Relaxed structures: GaAs0.375Sb0.625/In0.25Al0.75As on In0.65Ga0.35As(001)

Each layer is strained to the substrate's lattice, and an alloy is one quasirandom cell.

Bulk GaAs0.375Sb0.625, strained in its (001) plane (GaAs0.375Sb0.625), relaxed in r2SCAN+rVV10:
{"group": "Pm", "cell": {"a": 8.392, "b": 8.392, "c": 11.876, "beta": 90.0}, "sites": [["As", "1a", 0.0038, 0, 0.4326], ["As", "1a", 0.4954, 0, 0.9427], ["As", "1a", 0.4972, 0, 0.4328], ["As", "1b", 0.4952, 0.5, 0.4328], ["As", "2c", 0.2549, 0.2466, 0.192], ["Ga", "1a", 0.2516, 0, 0.312], ["Ga", "1a", 0.2629, 0, 0.8178], ["Ga", "1a", 0.736, 0, 0.8214], ["Ga", "1a", 0.7501, 0, 0.3247], ["Ga", "1b", 0.25, 0.5, 0.8078], ["Ga", "1b", 0.2616, 0.5, 0.3047], ["Ga", "1b", 0.7362, 0.5, 0.317], ["Ga", "1b", 0.7501, 0.5, 0.8122], ["Ga", "2c", 0.0013, 0.2362, 0.5556], ["Ga", "2c", 0.0129, 0.2496, 0.0737], ["Ga", "2c", 0.489, 0.2379, 0.0649], ["Ga", "2c", 0.4976, 0.2494, 0.5472], ["Sb", "1a", 0.0034, 0, 0.942], ["Sb", "1b", 0.0025, 0.5, 0.4337], ["Sb", "1b", 0.0043, 0.5, 0.9419], ["Sb", "1b", 0.4961, 0.5, 0.9412], ["Sb", "2c", 0.2535, 0.2454, 0.6831], ["Sb", "2c", 0.7457, 0.2458, 0.6833], ["Sb", "2c", 0.747, 0.2464, 0.1913]]}

Bulk In0.25Al0.75As, strained in its (001) plane (12 Al, 16 As and 4 In atoms), relaxed in r2SCAN+rVV10:
32
Lattice="8.3919 0 0 0 8.3919 0 0 0 11.1787" pbc="T T T"
Al 4.241 4.211 0.673
Al 8.345 4.214 0.671
Al 4.247 8.376 0.675
In 8.338 8.372 0.672
As 2.096 4.196 1.921
As 2.196 0.001 2.005
As 6.292 4.209 2.119
As 6.193 8.384 2.204
In 2.112 2.119 3.521
Al 6.277 2.115 3.528
In 2.113 6.274 3.519
Al 6.278 6.281 3.519
As 4.292 2.107 5.005
As 8.295 2.098 4.978
As 4.306 6.284 4.981
As 8.284 6.295 4.954
Al 4.238 4.21 6.313
Al 8.343 4.211 6.308
Al 4.241 8.377 6.321
Al 8.347 8.377 6.314
As 2.104 4.293 7.572
As 2.097 8.295 7.6
As 6.295 0 7.733
As 6.28 4.196 7.707
Al 2.116 6.278 9.048
In 2.12 2.112 9.055
Al 6.279 2.114 9.065
Al 6.282 6.278 9.062
As 8.385 6.194 10.369
As 4.308 2.097 10.54
As 8.287 2.196 10.455
As 4.211 6.292 10.454

A superlattice of the two layers (17 Al, 35 As, 24 Ga, 7 In and 13 Sb atoms), relaxed in r2SCAN:
96
Lattice="8.3919 0 0 0 8.3919 0 0 0 34.6019" pbc="T T T"
Ga 0.068 0 0.823
Ga 4.133 0.029 0.804
Ga 0.067 4.196 0.832
Ga 4.133 4.167 0.84
As 2.111 0.015 2.242
Sb 6.283 0.014 2.311
As 2.106 4.182 2.257
Sb 6.289 4.182 2.328
Ga 2.158 6.296 3.622
Ga 2.103 2.096 3.681
Ga 6.197 6.298 3.821
Ga 6.295 2.095 3.875
As 4.159 2.098 5.145
As 4.137 6.296 5.146
As 0.038 2.097 5.153
Sb 0.028 6.297 5.207
Ga 4.168 0.006 6.518
Ga 4.168 4.192 6.518
Ga 0.018 0.128 6.632
Ga 0.018 4.07 6.632
Sb 2.128 0.042 8.147
Sb 6.258 0.039 8.139
Sb 6.257 4.16 8.143
Sb 2.13 4.157 8.152
Ga 2.095 6.299 9.632
Ga 6.3 6.299 9.68
Ga 2.205 2.096 9.753
Ga 6.179 2.097 9.791
Sb 0.031 2.1 11.241
As 4.157 2.09 11.226
Sb 0.039 6.3 11.239
Sb 4.164 6.305 11.211
Ga 4.11 0.107 12.701
Ga 4.105 4.093 12.659
Ga 0.118 0.008 12.82
Ga 0.118 4.198 12.811
As 2.155 0.036 14.233
Sb 6.269 0.041 14.213
As 2.172 4.173 14.2
Sb 6.248 4.168 14.171
Ga 2.236 6.288 15.569
Ga 2.142 2.121 15.663
Ga 6.138 6.284 15.676
Ga 6.283 2.124 15.788
As 0.028 2.197 17.042
Sb 0.007 6.204 16.994
As 4.193 2.1 17.143
As 4.175 6.294 17.148
Al 4.211 0.012 18.515
Al 4.207 4.184 18.511
In 8.369 0.078 18.564
Al 8.378 4.105 18.574
As 2.111 4.173 19.831
As 2.209 0.013 19.913
As 6.178 0.017 20.041
As 6.275 4.167 19.959
Al 6.277 6.277 21.35
In 2.133 2.113 21.444
Al 6.258 2.106 21.414
In 2.112 6.271 21.402
As 4.318 6.28 22.847
As 8.27 6.291 22.817
As 4.303 2.104 22.923
As 8.288 2.094 22.859
Al 4.243 4.217 24.207
Al 8.339 4.211 24.188
Al 4.245 8.364 24.212
Al 8.342 8.371 24.193
As 2.102 4.294 25.464
As 2.095 8.29 25.489
As 6.284 4.198 25.598
As 6.298 8.387 25.622
Al 2.114 6.277 26.946
In 2.119 2.109 26.958
Al 6.282 2.111 26.952
Al 6.284 6.278 26.952
As 8.377 6.195 28.263
As 4.22 6.293 28.348
As 4.321 2.095 28.439
As 8.277 2.192 28.359
Al 8.332 4.22 29.746
Al 4.255 4.213 29.751
Al 4.262 8.371 29.759
In 8.32 8.363 29.76
As 2.095 4.204 30.96
As 2.196 8.385 31.057
As 6.295 4.219 31.233
As 6.191 8.371 31.331
In 2.095 2.125 32.543
Al 6.281 2.118 32.637
In 2.121 6.267 32.57
Al 6.274 6.273 32.683
As 4.244 2.119 34.047
As 8.332 2.102 34.055
As 4.249 6.273 34.109
As 8.344 6.29 34.066
